Relaxed structures: P63/mmc C(0001) on Ibam SiSe2(110)

19 cells of C(0001) on 3 of SiSe2(110), with [4-510] along [1-11]; the film is strained by +2.4% and −1.9% in the plane and +0.2% along its normal. The learned potential PET-MAD placed the film on the substrate, for up to three pairs of terminations. DFT then relaxed up to 6 Å on each side of the interface, with the rest of the substrate held and the rest of the film rigid, and the same atoms of each slab alone.

The interface (C152Se48Si24), relaxed in r2SCAN+rVV10:
224
Lattice="2.9254 5.68 0 -14.6269 5.68 0 0 0 46.08" pbc="T T F"
Se -5.868 3.573 6.793
Se -0.018 3.573 6.793
Se -8.794 9.253 6.793
Se -8.796 5.561 8.133
Se -2.945 5.561 8.133
Se -11.721 11.241 8.133
Si -7.332 3.853 8.516
Si -4.407 3.853 8.517
Si -1.481 3.853 8.516
Si 1.444 3.853 8.517
Si -10.257 9.533 8.516
Si -7.332 9.533 8.517
Se -2.946 2.138 8.868
Se -11.722 7.819 8.868
Se -5.872 7.819 8.868
Se -5.869 4.134 10.244
Se -0.018 4.134 10.244
Se -8.794 9.814 10.244
Se 0 0.337 11.913
Se -8.776 6.017 11.913
Se -2.925 6.017 11.913
Se -2.925 2.368 13.178
Se -11.702 8.048 13.178
Se -5.851 8.048 13.178
Si -1.463 0.674 13.634
Si -13.164 6.354 13.634
Si -10.239 6.354 13.634
Si -7.314 6.354 13.634
Si -4.388 6.354 13.634
Si -1.463 6.354 13.634
Se -11.701 4.661 14.09
Se -5.851 4.661 14.09
Se 0 4.661 14.09
Se 0 1.011 15.355
Se -8.776 6.691 15.355
Se -2.925 6.691 15.355
Se -2.925 2.84 17.012
Se -11.701 8.52 17.012
Se -5.851 8.52 17.012
Se -11.701 4.871 18.277
Se -5.851 4.871 18.277
Se 0 4.871 18.277
Si -7.314 3.177 18.733
Si -4.388 3.177 18.733
Si -1.463 3.177 18.733
Si 1.463 3.177 18.733
Si -10.239 8.857 18.733
Si -7.314 8.857 18.733
Se 0 1.484 19.189
Se -8.776 7.164 19.189
Se -2.925 7.164 19.189
Se -8.776 3.514 20.454
Se -2.925 3.514 20.454
Se -11.702 9.194 20.454
Se -11.69 5.318 22.121
Se -5.81 5.314 22.124
Se 0.024 5.322 22.146
Se 0.025 1.664 23.495
Se -8.75 7.335 23.455
Se -2.902 7.338 23.493
Si -10.213 5.623 23.838
Si -7.288 5.622 23.839
Si -13.135 5.632 23.863
Si -4.365 5.626 23.865
Si -1.436 5.629 23.877
Si 1.489 5.629 23.875
Se -8.751 3.926 24.282
Se -2.902 3.93 24.322
Se -11.669 9.614 24.319
Se -11.656 5.944 25.563
Se -5.845 5.936 25.567
Se 0.029 5.932 25.593
C -2.005 1.276 28.862
C -3.434 1.478 28.863
C 0.303 2.175 28.854
C -1.126 2.375 28.853
C -4.005 2.771 28.856
C -5.434 2.974 28.855
C 1.183 3.274 28.859
C -8.318 3.37 28.857
C -1.699 3.668 28.852
C -3.128 3.87 28.855
C -6.009 4.266 28.863
C -7.437 4.468 28.856
C 0.61 4.567 28.864
C -0.819 4.766 28.86
C -10.322 4.865 28.868
C -11.751 5.067 28.878
C -3.7 5.163 28.862
C -5.129 5.365 28.875
C 1.494 5.663 28.862
C -8.012 5.76 28.853
C -9.441 5.963 28.856
C -1.391 6.061 28.859
C -2.82 6.263 28.856
C -12.324 6.361 28.877
C -13.754 6.561 28.861
C -5.702 6.66 28.877
C -7.131 6.858 28.865
C -10.015 7.256 28.854
C -11.444 7.459 28.866
C -3.392 7.557 28.856
C -4.821 7.757 28.865
C -7.701 8.153 28.859
C -9.13 8.352 28.853
C -12.016 8.752 28.857
C -6.822 9.252 28.861
C -9.702 9.646 28.86
C -11.13 9.846 28.855
C -11.704 11.139 28.857
C -0.524 1.059 32.23
C -3.406 1.458 32.23
C -1.095 2.353 32.229
C -2.524 2.554 32.23
C -5.41 2.953 32.23
C -6.839 3.154 32.232
C 1.217 3.249 32.231
C -0.213 3.449 32.229
C -3.097 3.847 32.23
C -4.526 4.049 32.232
C -7.408 4.449 32.233
C 2.095 4.35 32.23
C -8.837 4.649 32.231
C -0.785 4.743 32.229
C -2.215 4.943 32.231
C -11.719 5.043 32.232
C -13.148 5.245 32.23
C -5.096 5.344 32.233
C -6.525 5.545 32.233
C 1.519 5.642 32.23
C 0.09 5.844 32.23
C -9.41 5.942 32.231
C -10.839 6.142 32.231
C -2.786 6.238 32.231
C -4.215 6.441 32.232
C -13.722 6.538 32.231
C -7.099 6.838 32.232
C -8.528 7.04 32.231
C -1.91 7.34 32.232
C -11.409 7.436 32.232
C -12.839 7.633 32.231
C -4.789 7.733 32.231
C -6.218 7.935 32.231
C -9.102 8.334 32.232
C -10.531 8.534 32.231
C -6.79 9.229 32.23
C -8.22 9.43 32.231
C -11.103 9.827 32.23
C -1.952 1.296 35.578
C -3.382 1.497 35.578
C 0.358 2.193 35.578
C -1.073 2.393 35.578
C -3.953 2.791 35.578
C -5.384 2.991 35.578
C 1.237 3.29 35.578
C -8.264 3.389 35.578
C -1.644 3.688 35.578
C -3.074 3.888 35.578
C -5.955 4.286 35.578
C -7.386 4.486 35.578
C 0.666 4.584 35.578
C -0.765 4.785 35.578
C -10.266 4.883 35.578
C -11.697 5.084 35.578
C -3.646 5.182 35.578
C -5.076 5.383 35.578
C 1.545 5.682 35.578
C -7.957 5.78 35.578
C -9.387 5.981 35.578
C -1.336 6.079 35.578
C -2.766 6.28 35.578
C -12.268 6.378 35.578
C -13.698 6.579 35.578
C -5.647 6.677 35.578
C -7.078 6.878 35.578
C -9.958 7.275 35.578
C -11.389 7.476 35.578
C -3.338 7.574 35.578
C -4.768 7.774 35.578
C -7.649 8.172 35.578
C -9.079 8.372 35.578
C -11.96 8.77 35.578
C -6.77 9.269 35.578
C -9.65 9.667 35.578
C -11.081 9.867 35.578
C -11.652 11.161 35.578
C -0.421 1.114 39.095
C -3.301 1.512 39.095
C -0.992 2.409 39.095
C -2.422 2.609 39.095
C -5.303 3.006 39.095
C -6.733 3.207 39.095
C 1.318 3.305 39.095
C -0.113 3.506 39.095
C -2.993 3.903 39.095
C -4.424 4.103 39.095
C 2.197 4.402 39.095
C -7.305 4.501 39.095
C -8.735 4.701 39.095
C -0.684 4.8 39.095
C -2.114 5 39.095
C -11.616 5.099 39.095
C -13.046 5.299 39.095
C -4.995 5.398 39.095
C -6.425 5.598 39.095
C 1.626 5.697 39.095
C 0.195 5.897 39.095
C -9.306 5.996 39.095
C -10.736 6.196 39.095
C -2.686 6.295 39.095
C -4.116 6.495 39.095
C -13.617 6.594 39.095
C -6.997 6.893 39.095
C -8.427 7.093 39.095
C -1.806 7.392 39.095
C -11.308 7.491 39.095
C -12.738 7.691 39.095
C -4.687 7.79 39.095
C -6.117 7.99 39.095
C -8.998 8.387 39.095
C -10.428 8.588 39.095
C -6.689 9.284 39.095
C -8.119 9.485 39.095
C -11 9.882 39.095

The strained slab of P63/mmc C(0001) alone (C152), relaxed in r2SCAN+rVV10:
152
Lattice="2.9254 5.68 0 -14.6269 5.68 0 0 0 24" pbc="T T F"
C -1.946 1.27 6.946
C -3.376 1.469 6.942
C 0.357 2.163 6.943
C -1.071 2.371 6.944
C -3.949 2.763 6.946
C -5.379 2.964 6.944
C 1.239 3.259 6.943
C -8.265 3.358 6.945
C -1.644 3.665 6.945
C -3.073 3.864 6.944
C -5.952 4.258 6.944
C -7.383 4.455 6.944
C 0.67 4.553 6.946
C -0.758 4.758 6.944
C -10.267 4.853 6.945
C -11.694 5.063 6.944
C -3.643 5.158 6.945
C -5.073 5.357 6.943
C 1.546 5.654 6.943
C -7.955 5.75 6.946
C -9.386 5.951 6.942
C -1.331 6.051 6.944
C -2.76 6.252 6.944
C -12.266 6.356 6.945
C -13.695 6.551 6.944
C -5.646 6.652 6.945
C -7.076 6.851 6.945
C -9.953 7.248 6.945
C -11.382 7.45 6.944
C -3.334 7.545 6.946
C -4.762 7.747 6.943
C -7.649 8.144 6.944
C -9.078 8.35 6.944
C -11.959 8.742 6.946
C -6.768 9.241 6.944
C -9.648 9.645 6.945
C -11.078 9.84 6.942
C -11.651 11.133 6.945
C -0.494 1.016 10.344
C -3.376 1.416 10.342
C -1.064 2.311 10.34
C -2.494 2.511 10.344
C -5.379 2.911 10.344
C -6.808 3.115 10.342
C 1.244 3.205 10.341
C -0.185 3.412 10.344
C -3.067 3.804 10.342
C -4.496 4.008 10.341
C 2.122 4.306 10.344
C -7.379 4.409 10.341
C -8.808 4.611 10.343
C -0.76 4.705 10.342
C -2.19 4.905 10.342
C -11.692 5.004 10.339
C -13.12 5.205 10.344
C -5.064 5.304 10.344
C -6.494 5.503 10.341
C 1.548 5.6 10.339
C 0.12 5.803 10.344
C -9.377 5.906 10.341
C -10.807 6.099 10.344
C -2.76 6.202 10.343
C -4.189 6.405 10.341
C -13.691 6.499 10.342
C -7.068 6.796 10.341
C -8.497 7.003 10.345
C -1.878 7.299 10.342
C -11.377 7.394 10.341
C -12.806 7.594 10.344
C -4.761 7.697 10.34
C -6.19 7.896 10.341
C -9.074 8.296 10.34
C -10.503 8.496 10.342
C -6.763 9.191 10.34
C -8.193 9.392 10.344
C -11.075 9.789 10.341
C -1.979 1.233 13.746
C -3.409 1.433 13.747
C 0.331 2.13 13.746
C -1.1 2.33 13.747
C -3.98 2.727 13.746
C -5.411 2.928 13.747
C 1.21 3.227 13.747
C -8.291 3.325 13.746
C -1.671 3.624 13.746
C -3.101 3.825 13.747
C -5.982 4.222 13.746
C -7.412 4.423 13.747
C 0.639 4.521 13.746
C -0.792 4.722 13.747
C -10.293 4.82 13.746
C -11.723 5.021 13.747
C -3.672 5.119 13.746
C -5.103 5.319 13.747
C 1.518 5.619 13.747
C -7.983 5.717 13.746
C -9.414 5.917 13.747
C -1.363 6.016 13.746
C -2.793 6.216 13.747
C -12.294 6.315 13.746
C -13.725 6.515 13.747
C -5.674 6.614 13.746
C -7.104 6.814 13.747
C -9.985 7.212 13.746
C -11.415 7.412 13.747
C -3.364 7.511 13.746
C -4.795 7.711 13.747
C -7.675 8.108 13.746
C -9.106 8.309 13.747
C -11.986 8.706 13.746
C -6.797 9.206 13.747
C -9.677 9.603 13.746
C -11.108 9.804 13.747
C -11.679 11.098 13.746
C -0.447 1.05 17.263
C -3.328 1.448 17.263
C -1.019 2.345 17.263
C -2.449 2.545 17.263
C -5.33 2.943 17.263
C -6.76 3.143 17.263
C 1.291 3.242 17.263
C -0.139 3.442 17.263
C -3.02 3.84 17.263
C -4.451 4.04 17.263
C 2.17 4.339 17.263
C -7.331 4.438 17.263
C -8.762 4.638 17.263
C -0.711 4.737 17.263
C -2.141 4.937 17.263
C -11.643 5.036 17.263
C -13.073 5.236 17.263
C -5.022 5.335 17.263
C -6.452 5.535 17.263
C 1.599 5.633 17.263
C 0.169 5.834 17.263
C -9.333 5.933 17.263
C -10.763 6.133 17.263
C -2.712 6.231 17.263
C -4.143 6.432 17.263
C -13.644 6.53 17.263
C -7.023 6.829 17.263
C -8.454 7.029 17.263
C -1.833 7.328 17.263
C -11.334 7.427 17.263
C -12.765 7.627 17.263
C -4.714 7.726 17.263
C -6.144 7.926 17.263
C -9.025 8.324 17.263
C -10.455 8.524 17.263
C -6.716 9.221 17.263
C -8.146 9.421 17.263
C -11.027 9.819 17.263
